Relaxed structures: Pmn21 WTe2(001) on Fm-3m TaN(100)

4 cells of WTe2(001) on 9 of TaN(100), with [100] along [01-3]; the film is strained by +2.1% and −3.4% in the plane and +1.1% along its normal. The learned potential PET-MAD placed the film on the substrate, for up to three pairs of terminations. DFT then relaxed up to 6 Å on each side of the interface, with the rest of the substrate held and the rest of the film rigid, and the same atoms of each slab alone.

The interface (54 N, 54 Ta, 32 Te and 16 W atoms), relaxed in r2SCAN+rVV10:
156
Lattice="3.1032 6.2063 0 -12.4126 3.1032 0 0 0 38.4" pbc="T T F"
N -9.587 3.003 6.543
N -6.484 3.003 6.543
N -3.381 3.003 6.543
N -0.277 3.003 6.543
N -9.587 6.106 6.543
N -6.484 6.106 6.543
N -3.381 6.106 6.543
N -0.277 6.106 6.543
N 2.826 6.106 6.543
Ta -4.934 1.448 6.904
Ta -1.831 1.448 6.904
Ta -11.14 4.551 6.904
Ta -8.037 4.551 6.904
Ta -4.934 4.551 6.904
Ta -1.831 4.551 6.904
Ta 1.272 4.551 6.904
Ta -8.037 7.654 6.904
Ta -4.934 7.654 6.904
Ta -9.547 3.025 8.83
Ta -6.444 3.025 8.83
Ta -3.341 3.025 8.83
Ta -0.238 3.025 8.83
Ta -9.547 6.128 8.83
Ta -6.444 6.128 8.83
Ta -3.341 6.128 8.83
Ta -0.238 6.128 8.83
Ta 2.865 6.128 8.83
N -4.892 1.476 9.081
N -1.789 1.476 9.081
N -11.098 4.58 9.081
N -7.995 4.58 9.081
N -4.892 4.579 9.081
N -1.789 4.579 9.081
N 1.314 4.579 9.081
N -7.995 7.683 9.081
N -4.892 7.683 9.081
N -9.61 3.011 11.084
N -6.507 3.011 11.084
N -3.404 3.011 11.084
N -0.301 3.011 11.084
N -9.61 6.114 11.084
N -6.507 6.114 11.084
N -3.404 6.114 11.084
N -0.301 6.114 11.084
N 2.802 6.114 11.084
Ta -4.947 1.462 11.296
Ta -1.844 1.462 11.296
Ta -11.154 4.565 11.296
Ta -8.05 4.565 11.296
Ta -4.947 4.565 11.296
Ta -1.844 4.565 11.296
Ta 1.259 4.565 11.296
Ta -8.05 7.668 11.296
Ta -4.947 7.668 11.296
Ta 0.004 0.117 13.249
Ta -9.312 3.23 13.272
Ta -6.214 3.218 13.252
Ta -3.108 3.228 13.271
Ta -0.029 3.217 13.261
Ta -9.307 6.319 13.271
Ta -6.24 6.344 13.267
Ta -3.105 6.336 13.257
Ta -0.026 6.338 13.272
N -10.876 4.772 13.543
N -4.689 4.785 13.528
N 1.526 4.774 13.495
N -4.676 1.679 13.575
N -1.572 1.655 13.555
N -7.772 4.765 13.586
N -1.57 4.776 13.568
N -7.775 7.884 13.582
N -4.684 7.87 13.554
N -0.132 0.098 15.504
N -6.287 3.179 15.489
N -0.077 3.277 15.501
N -9.428 6.22 15.54
N -3.197 6.197 15.492
N -3.219 3.145 15.563
N -9.388 3.154 15.637
N -6.23 6.308 15.636
N -0.037 6.303 15.615
Ta -4.724 4.635 15.746
Ta 1.517 4.751 15.704
Ta -4.798 1.561 15.798
Ta -1.609 1.73 15.808
Ta -11.058 4.713 15.756
Ta -7.823 4.725 15.817
Ta -1.654 4.751 15.811
Ta -7.903 7.824 15.797
Ta -4.61 7.802 15.783
Ta 0.007 3.081 17.736
Ta -9.272 6.259 17.733
Ta 0.007 0.019 17.767
Ta -6.177 3.197 17.762
Ta -2.938 3.19 17.824
Ta -9.241 3.252 17.84
N 1.497 4.724 17.809
Ta -6.449 6.309 17.829
Ta -3.21 6.33 17.77
Ta -0.174 6.312 17.844
N -10.825 4.691 17.926
N -4.7 4.788 17.861
N -1.562 1.514 17.995
N -4.65 1.715 18.002
N -1.537 4.75 18.026
N -4.774 7.832 17.954
N -7.766 7.903 18.048
N -7.759 4.703 18.104
Te 1.338 3.206 20.416
Te -5.661 3.229 20.535
Te -0.061 0.056 20.629
Te -3.888 6.287 20.63
Te -2.198 3.226 21.022
Te -9.1 3.287 21.007
Te -7.441 6.313 21.119
Te -0.482 6.37 21.055
W -5.691 1.482 22.509
W -4.282 4.38 22.486
W -11.138 4.624 22.452
W -9.701 7.431 22.462
W -1.439 1.091 22.632
W 0.004 4.051 22.602
W -5.308 7.34 22.639
W -6.993 4.002 22.679
Te -2.096 5.334 23.997
Te -7.537 8.475 23.966
Te -3.573 2.241 24.114
Te -9.049 5.312 24.12
Te 1.372 5.377 24.542
Te -5.623 5.415 24.573
Te -7.094 2.252 24.714
Te -0.123 2.296 24.653
Te -10.268 4.012 27.722
Te -3.285 4.012 27.722
Te -8.716 7.115 27.722
Te -1.734 7.115 27.722
Te -1.333 0.897 28.33
Te -6.764 4 28.33
Te 0.218 4 28.33
Te -5.212 7.103 28.33
W -4.635 2.74 29.705
W -10.066 5.843 29.705
W -3.083 5.843 29.705
W -8.514 8.946 29.705
W -8.908 3.167 29.912
W -1.926 3.167 29.912
W -7.356 6.27 29.912
W -0.374 6.27 29.912
Te -6.784 1.909 31.303
Te 0.198 1.909 31.303
Te -5.233 5.013 31.303
Te 1.749 5.013 31.303
Te -3.276 1.897 31.893
Te -8.706 5 31.893
Te -1.724 5 31.893
Te -7.154 8.103 31.893

The slab of Fm-3m TaN(100) alone (54 N and 54 Ta atoms), relaxed in r2SCAN+rVV10:
108
Lattice="3.1032 6.2063 0 -12.4126 3.1032 0 0 0 25.6" pbc="T T F"
N -9.587 3.003 7.036
N -6.484 3.003 7.036
N -3.381 3.003 7.036
N -0.277 3.003 7.036
N -9.587 6.106 7.036
N -6.484 6.106 7.036
N -3.381 6.106 7.036
N -0.277 6.106 7.036
N 2.826 6.106 7.036
Ta -4.934 1.448 7.397
Ta -1.831 1.448 7.397
Ta -11.14 4.551 7.397
Ta -8.037 4.551 7.397
Ta -4.934 4.551 7.397
Ta -1.831 4.551 7.397
Ta 1.272 4.551 7.397
Ta -8.037 7.654 7.397
Ta -4.934 7.654 7.397
Ta -9.547 3.025 9.323
Ta -6.444 3.025 9.323
Ta -3.341 3.025 9.323
Ta -0.238 3.025 9.323
Ta -9.547 6.128 9.323
Ta -6.444 6.128 9.323
Ta -3.341 6.128 9.323
Ta -0.238 6.128 9.323
Ta 2.865 6.128 9.323
N -4.892 1.476 9.574
N -1.789 1.476 9.574
N -11.098 4.58 9.574
N -7.995 4.58 9.574
N -4.892 4.579 9.574
N -1.789 4.579 9.574
N 1.314 4.579 9.574
N -7.995 7.683 9.574
N -4.892 7.683 9.574
N -9.61 3.011 11.577
N -6.507 3.011 11.577
N -3.404 3.011 11.577
N -0.301 3.011 11.577
N -9.61 6.114 11.577
N -6.507 6.114 11.577
N -3.404 6.114 11.577
N -0.301 6.114 11.577
N 2.802 6.114 11.577
Ta -4.947 1.462 11.789
Ta -1.844 1.462 11.789
Ta -11.154 4.565 11.789
Ta -8.05 4.565 11.789
Ta -4.947 4.565 11.789
Ta -1.844 4.565 11.789
Ta 1.259 4.565 11.789
Ta -8.05 7.668 11.789
Ta -4.947 7.668 11.789
Ta -9.335 3.246 13.747
Ta -3.133 3.253 13.744
Ta -9.334 6.356 13.748
Ta -0.034 0.153 13.755
Ta -0.028 3.247 13.759
Ta -6.235 3.25 13.759
Ta -0.025 6.347 13.753
Ta -6.238 6.351 13.756
Ta -3.132 6.357 13.751
N -4.683 1.693 14.041
N -1.59 1.699 14.05
N -10.89 4.797 14.044
N -7.792 4.795 14.044
N -1.587 4.798 14.039
N -7.793 7.908 14.043
N -4.687 4.802 14.052
N 1.522 4.793 14.054
N -4.689 7.899 14.051
N -0.1 0.1 16.042
N -9.427 3.153 16.017
N -6.307 3.176 16.045
N -3.22 3.179 16.012
N -0.112 3.163 16.046
N -0.124 6.241 16.025
N -9.411 6.295 16.022
N -6.332 6.253 16.038
N -3.197 6.305 16.032
Ta -4.728 1.626 16.248
Ta -1.701 1.617 16.247
Ta -10.93 4.733 16.249
Ta -7.904 4.714 16.245
Ta -1.686 4.715 16.244
Ta -7.864 7.83 16.247
Ta -4.738 4.739 16.253
Ta 1.455 4.734 16.255
Ta -4.779 7.825 16.251
Ta -0.075 0.121 18.184
Ta -9.354 3.212 18.177
Ta -6.266 3.223 18.181
Ta -3.167 3.221 18.177
Ta -0.029 3.222 18.181
Ta -9.396 6.329 18.181
Ta -6.227 6.321 18.183
Ta -3.189 6.337 18.181
Ta -0.031 6.306 18.18
N -4.716 1.652 18.545
N -7.818 4.796 18.538
N -1.613 4.778 18.527
N -7.817 7.861 18.532
N -1.606 1.686 18.561
N -10.922 4.744 18.57
N -4.711 4.75 18.592
N 1.494 4.773 18.609
N -4.712 7.892 18.595

The strained slab of Pmn21 WTe2(001) alone (32 Te and 16 W atoms), relaxed in r2SCAN+rVV10:
48
Lattice="3.1032 6.2063 0 -12.4126 3.1032 0 0 0 25.6" pbc="T T F"
Te -5.667 2.893 7.087
Te 1.319 2.892 7.088
Te -4.113 5.997 7.089
Te 2.872 5.994 7.09
Te -9.186 2.934 7.686
Te -2.204 2.933 7.69
Te -7.634 6.035 7.69
Te -0.651 6.037 7.692
W -11.314 4.175 9.066
W -4.337 4.173 9.065
W -9.765 7.275 9.067
W -2.783 7.28 9.066
W -1.612 0.64 9.272
W -7.047 3.742 9.271
W -0.063 3.74 9.272
W -5.493 6.848 9.271
Te -3.744 1.883 10.638
Te -9.175 4.985 10.642
Te -2.194 4.986 10.635
Te -7.624 8.09 10.638
Te -7.26 1.919 11.255
Te -0.275 1.917 11.255
Te -5.711 5.023 11.252
Te 1.275 5.02 11.254
Te -9.613 3.303 14.325
Te -2.631 3.302 14.325
Te -8.062 6.406 14.325
Te -1.08 6.406 14.325
Te -0.679 0.188 14.933
Te -6.109 3.291 14.933
Te 0.873 3.291 14.933
Te -4.558 6.394 14.933
W -3.981 2.03 16.308
W -9.411 5.133 16.308
W -2.429 5.133 16.308
W -7.86 8.236 16.308
W -8.254 2.457 16.515
W -1.272 2.457 16.515
W -6.702 5.56 16.515
W 0.28 5.56 16.515
Te -11.561 4.303 17.906
Te -4.579 4.303 17.906
Te -10.009 7.406 17.906
Te -3.027 7.406 17.906
Te -2.621 1.187 18.496
Te -8.052 4.29 18.496
Te -1.07 4.29 18.496
Te -6.5 7.393 18.496
